Relaxed surfaces of MnCo10B3 (Fm-3m)

Miller indices refer to the conventional cell with roughly a = 10.4 Å. A slab's termination, or an adsorbate's site, needn't be the most stable one. Unless it was free, the lattice is the bulk crystal's, which may come from another functional.

A (111) slab (12 B, 40 Co and 4 Mn atoms, net moment 72.4 μB), relaxed in r2SCAN:
56
Lattice="7.3343 0 0 -3.6671 6.3517 0 0 0 24.84" pbc="T T F"
Co 1.889 1.091 7.119
Co 5.445 1.091 7.119
Co 3.667 4.17 7.119
Co 0 2.7 7.464
Co -1.329 5.002 7.464
Co 1.329 5.002 7.464
B 3.667 0.216 7.748
B 2.02 3.068 7.748
B 5.314 3.068 7.748
Mn 0 0 8.107
Co 3.667 2.117 8.371
Co 2.44 0.053 9.433
Co 4.895 0.053 9.433
Co 1.265 2.087 9.433
Co 6.069 2.087 9.433
Co 2.493 4.212 9.433
Co 4.841 4.212 9.433
Co 0 0 10.409
Mn 3.667 2.117 10.813
B 0 1.88 11.07
B -2.039 5.412 11.07
B 2.039 5.412 11.07
Co -1.222 3.529 11.468
Co 1.222 3.529 11.468
Co 0 5.645 11.468
Co 1.758 1.015 11.718
Co 5.576 1.015 11.718
Co 3.667 4.322 11.718
Co 0 2.03 13.122
Co -1.909 5.337 13.122
Co 1.909 5.337 13.122
Co 3.667 0.707 13.372
Co 2.446 2.823 13.372
Co 4.889 2.823 13.372
B 1.628 0.94 13.77
B 5.706 0.94 13.77
B 3.667 4.471 13.77
Mn 0 4.234 14.027
Co 0 0 14.431
Co -1.174 2.139 15.407
Co 1.174 2.139 15.407
Co -2.402 4.265 15.407
Co 2.402 4.265 15.407
Co -1.227 6.299 15.407
Co 1.227 6.299 15.407
Co 0 4.234 16.468
Mn 0 0 16.733
B -1.647 3.284 17.092
B 1.647 3.284 17.092
B 0 6.136 17.092
Co 2.338 1.35 17.376
Co 4.996 1.35 17.376
Co 3.667 3.652 17.376
Co 0 2.182 17.721
Co -1.778 5.261 17.721
Co 1.778 5.261 17.721

A (331) slab (30 B, 100 Co and 10 Mn atoms, net moment 181.8 μB), relaxed in r2SCAN:
140
Lattice="7.3343 0 0 3.6671 15.9847 0 0 0 26.2228" pbc="T T F"
Co 9.679 11.828 7.319
Co 3.666 2.421 7.43
Co 7.335 1.344 7.536
B 2.05 1.222 7.602
B 5.282 1.222 7.603
Co 3.666 0.032 7.908
B 7.336 9.063 7.873
Mn 3.646 9.205 7.912
Co 1.399 3.176 8.051
Co 5.937 3.172 8.053
Co 8.914 7.846 8.056
Co 5.739 7.86 8.055
Co 8.526 13.839 8.095
Co 6.181 13.851 8.111
Co 1.695 5.556 8.566
Co 5.634 5.562 8.568
Co 3.673 13.501 8.604
Co 8.612 10.295 8.732
Co 6.095 10.311 8.808
Co 4.94 15.713 8.754
Co 9.739 15.716 8.753
B 7.331 4.476 8.864
Mn 3.667 4.229 9.067
B 5.293 12.241 9.11
B 9.338 12.252 9.195
Co 3.663 6.936 9.303
Co 3.676 11.131 9.302
Co 7.314 12.28 9.549
Co 2.49 1.677 9.569
Co 4.841 1.667 9.569
Co 7.323 8.275 9.744
B 1.672 7.081 9.973
B 5.648 7.084 9.973
Mn 7.329 15.133 10.129
Co 7.328 5.936 10.246
B 3.672 14.865 10.201
Co 2.413 8.984 10.297
Co 4.909 8.99 10.282
Co 1.217 3.696 10.377
Co 6.109 3.694 10.374
Co 5.363 13.791 10.437
Co 9.301 13.81 10.455
Co 5.405 11.42 11.005
Co 9.265 11.411 11.022
Co 2.417 5.577 11.114
Co 4.911 5.577 11.115
Co 1.224 0.261 11.165
Co 6.114 0.263 11.161
Co 3.665 3.299 11.209
B 3.669 10.377 11.201
Mn 7.331 10.058 11.302
B 2.046 2.151 11.53
B 5.288 2.152 11.529
Co 3.668 0.918 11.713
Co 6.147 7.574 11.924
Co 8.502 7.571 11.921
Co 7.334 12.879 11.877
Co 7.334 2.243 11.958
Co 3.673 14.206 12.14
B 5.285 12.99 12.318
B 9.391 12.987 12.319
Mn 7.331 5.089 12.477
B 3.666 4.781 12.568
Co 2.452 9.563 12.732
Co 4.877 9.568 12.737
Co 3.672 11.809 12.697
Co 6.116 14.87 12.672
Co 8.565 14.871 12.681
Co 1.915 3.728 12.835
Co 5.415 3.727 12.834
Co 1.919 1.321 13.389
Co 5.42 1.32 13.388
Co 2.437 6.161 13.542
Co 7.33 9.224 13.525
Co 6.125 11.464 13.485
Co 8.549 11.47 13.491
Co 4.886 6.163 13.551
B 3.668 0.267 13.655
Mn 3.67 15.944 13.745
B 5.717 8.043 13.905
B 8.945 8.046 13.903
Co 7.329 6.827 14.083
Co 7.334 2.804 14.265
Co 3.668 8.153 14.346
Co 4.854 13.458 14.299
Co 9.833 13.462 14.302
Co 3.666 4.13 14.51
B 2.046 2.896 14.694
B 5.288 2.897 14.693
Mn 3.671 10.974 14.921
Co 3.669 1.749 15.014
B 7.333 10.656 15.022
Co 1.22 4.785 15.062
Co 6.11 4.786 15.058
Co 6.091 15.455 15.108
Co 8.585 15.455 15.108
Co 5.597 9.613 15.218
Co 9.071 9.621 15.201
Co 1.225 1.354 15.849
Co 6.117 1.352 15.846
Co 1.7 7.223 15.768
Co 5.638 7.241 15.785
Co 6.093 12.043 15.941
Co 8.589 12.048 15.926
B 7.329 6.167 16.022
Co 3.673 15.096 15.977
Mn 3.672 5.899 16.094
B 9.329 13.951 16.249
B 5.353 13.948 16.25
Co 3.679 12.757 16.479
Co 2.493 3.38 16.654
Co 4.844 3.37 16.654
Co 3.687 8.753 16.674
Co 7.325 9.902 16.921
Co 7.339 14.097 16.92
B 8.998 8.78 17.028
B 5.708 8.791 17.113
Mn 3.667 0.819 17.156
B 7.338 0.572 17.359
Co 4.906 10.721 17.415
Co 1.263 5.316 17.47
Co 6.061 5.32 17.468
Co 9.723 10.738 17.491
Co 7.328 7.531 17.619
Co 5.367 15.471 17.654
Co 9.307 15.477 17.656
Co 2.476 7.193 18.127
Co 4.821 7.181 18.112
Co 1.397 1.875 18.17
Co 5.936 1.872 18.172
Co 5.262 13.172 18.168
Co 9.422 13.186 18.167
Co 3.668 5.016 18.315
Mn 7.356 11.828 18.311
B 3.665 11.97 18.35
B 2.053 3.826 18.62
B 5.284 3.826 18.621
Co 7.334 3.704 18.687
Co 3.668 2.626 18.793
Co 8.657 9.205 18.904

A (100) slab (24 B, 80 Co and 8 Mn atoms, net moment 149.7 μB), relaxed in r2SCAN:
112
Lattice="7.3343 0 0 0 14.6685 0 0 0 24.6522" pbc="T T F"
Mn 3.667 0.015 7.229
Mn 0 10.967 7.251
B 0 7.267 7.624
B 0 0.036 7.679
Co 2.454 2.404 8.001
Co 4.88 2.404 8.001
Co 2.428 12.266 7.966
Co 4.906 12.266 7.966
Co 2.508 4.775 8.103
Co 4.827 4.775 8.103
Co 2.465 9.88 8.058
Co 4.869 9.88 8.058
Co 1.833 7.279 8.438
Co 5.502 7.279 8.438
Co 1.692 0.05 8.535
Co 5.643 0.05 8.535
Co 0 1.894 8.482
Co 0 5.508 8.453
Co 0 8.951 8.478
Co 0 12.965 8.515
Co 3.667 1.229 9.743
B 1.626 5.692 9.726
B 5.708 5.692 9.726
Co 3.667 8.51 9.724
B 1.61 8.941 9.669
B 5.724 8.941 9.669
Co 1.187 11.01 9.73
Co 6.148 11.01 9.73
Co 3.667 13.499 9.716
B 1.625 1.631 9.79
B 5.71 1.631 9.79
Co 1.191 3.657 9.767
Co 6.144 3.657 9.767
Co 3.667 6.138 9.769
B 1.61 13.075 9.755
B 5.725 13.075 9.755
Co 0 5.586 10.934
Co 1.729 7.332 10.908
Co 5.606 7.332 10.908
Co 0 9.084 10.924
Co 1.743 0.01 10.98
Co 5.592 0.01 10.98
Co 0 1.729 10.971
Co 0 12.949 10.955
Co 2.43 9.77 11.437
Co 4.905 9.77 11.437
Co 2.429 2.421 11.528
Co 4.905 2.421 11.528
Co 2.422 4.895 11.493
Co 4.912 4.895 11.493
Co 2.434 12.255 11.472
Co 4.9 12.255 11.472
B 0 7.333 12.014
B 0 14.662 12.045
Mn 0 3.663 12.347
Mn 3.667 7.339 12.306
Mn 0 11.013 12.314
Mn 3.667 14.657 12.339
B 3.667 3.669 12.638
B 3.667 11.008 12.607
Co 1.238 8.58 13.124
Co 6.096 8.58 13.124
Co 1.237 1.231 13.215
Co 6.097 1.231 13.215
Co 1.245 6.107 13.159
Co 6.089 6.107 13.159
Co 1.233 13.415 13.18
Co 6.101 13.415 13.18
Co 3.667 1.917 13.729
Co 1.939 3.669 13.745
Co 5.396 3.669 13.745
Co 3.667 5.416 13.718
Co 3.667 9.273 13.681
Co 1.924 10.991 13.672
Co 5.41 10.991 13.672
Co 3.667 12.721 13.697
Co 0 2.492 14.928
Co 0 4.863 14.883
B 2.041 5.309 14.926
B 5.293 5.309 14.926
Co 2.477 7.345 14.885
Co 4.858 7.345 14.885
B 2.042 9.371 14.862
B 5.292 9.371 14.862
Co 0 9.773 14.909
Co 0 12.171 14.936
B 2.057 12.595 14.897
B 5.277 12.595 14.897
Co 2.481 14.66 14.923
Co 4.854 14.66 14.923
B 2.057 2.061 14.983
B 5.277 2.061 14.983
Co 1.976 10.952 16.117
Co 5.359 10.952 16.117
Co 3.667 12.705 16.137
Co 3.667 2.05 16.175
Co 1.835 3.722 16.215
Co 5.5 3.722 16.215
Co 3.667 5.494 16.199
Co 3.667 9.107 16.171
Co 1.16 6.227 16.549
Co 6.175 6.227 16.549
Co 1.202 1.121 16.594
Co 6.132 1.121 16.594
Co 1.213 8.597 16.652
Co 6.121 8.597 16.652
Co 1.239 13.404 16.686
Co 6.095 13.404 16.686
B 3.667 3.734 17.028
B 3.667 10.966 16.973
Mn 3.667 0.034 17.402
Mn 0 10.987 17.423
